Relaxed surfaces of RbNaLiAlAs2 (Pbcm)

Miller indices refer to the conventional cell with roughly a = 14.4 Å, b = 6.1 Å, c = 6.1 Å. A slab's termination, or an adsorbate's site, needn't be the most stable one. Unless it was free, the lattice is the bulk crystal's, which may come from another functional.

A (100) slab (4 Al, 8 As, 4 Li, 4 Na and 4 Rb atoms), relaxed in r2SCAN+rVV10:
24
Lattice="6.014 0 0 0 6.0471 0 0 0 28.0746" pbc="T T F"
Rb 0.092 1.512 7.69
Rb 2.915 4.535 7.69
As 3.122 1.512 9.206
As 5.899 4.535 9.206
Li 1.504 0 10.623
Al 4.511 0 10.621
Li 1.504 3.024 10.623
Al 4.511 3.024 10.621
As 5.881 1.512 12.062
As 3.14 4.535 12.062
Na 2.899 1.512 13.04
Na 0.108 4.535 13.04
Na 5.906 1.512 15.034
Na 3.115 4.535 15.034
As 2.874 1.512 16.013
As 0.133 4.535 16.013
Al 1.504 0 17.454
Li 4.511 0 17.451
Al 1.504 3.024 17.454
Li 4.511 3.024 17.451
As 0.115 1.512 18.869
As 2.892 4.535 18.869
Rb 3.099 1.512 20.385
Rb 5.922 4.535 20.385

A (100) slab (8 Al, 16 As, 8 Li, 8 Na and 8 Rb atoms), relaxed in r2SCAN+rVV10 with the first 28 atoms held:
48
Lattice="6.014 0 0 0 6.0471 0 0 0 42.4997" pbc="T T F"
Na 2.875 1.512 13.06
Na 0.132 4.535 13.06
Na 5.882 1.512 15.015
Na 3.139 4.535 15.015
As 2.884 1.512 15.934
As 0.123 4.535 15.934
Al 1.504 0 17.331
Li 4.511 0 17.332
Al 1.504 3.024 17.331
Li 4.511 3.024 17.332
As 0.119 1.512 18.722
As 2.888 4.535 18.722
Rb 3.132 1.512 20.125
Rb 5.889 4.535 20.125
Rb 0.125 1.512 22.375
Rb 2.882 4.535 22.375
As 3.126 1.512 23.777
As 5.895 4.535 23.777
Li 1.504 0 25.168
Al 4.511 0 25.168
Li 1.504 3.024 25.168
Al 4.511 3.024 25.168
As 5.891 1.512 26.565
As 3.13 4.535 26.565
Na 2.875 1.512 27.485
Na 0.132 4.535 27.485
Na 5.882 1.512 29.44
Na 3.139 4.535 29.44
Rb 0.092 1.512 7.69
Rb 2.915 4.535 7.69
As 3.122 1.512 9.206
As 5.899 4.535 9.206
Li 1.504 0 10.623
Al 4.511 0 10.621
Li 1.504 3.024 10.623
Al 4.511 3.024 10.621
As 5.881 1.512 12.062
As 3.14 4.535 12.062
As 2.874 1.512 30.438
As 0.133 4.535 30.438
Al 1.504 0 31.879
Li 4.511 0 31.876
Al 1.504 3.024 31.879
Li 4.511 3.024 31.876
As 0.115 1.512 33.294
As 2.892 4.535 33.294
Rb 3.099 1.512 34.81
Rb 5.922 4.535 34.81
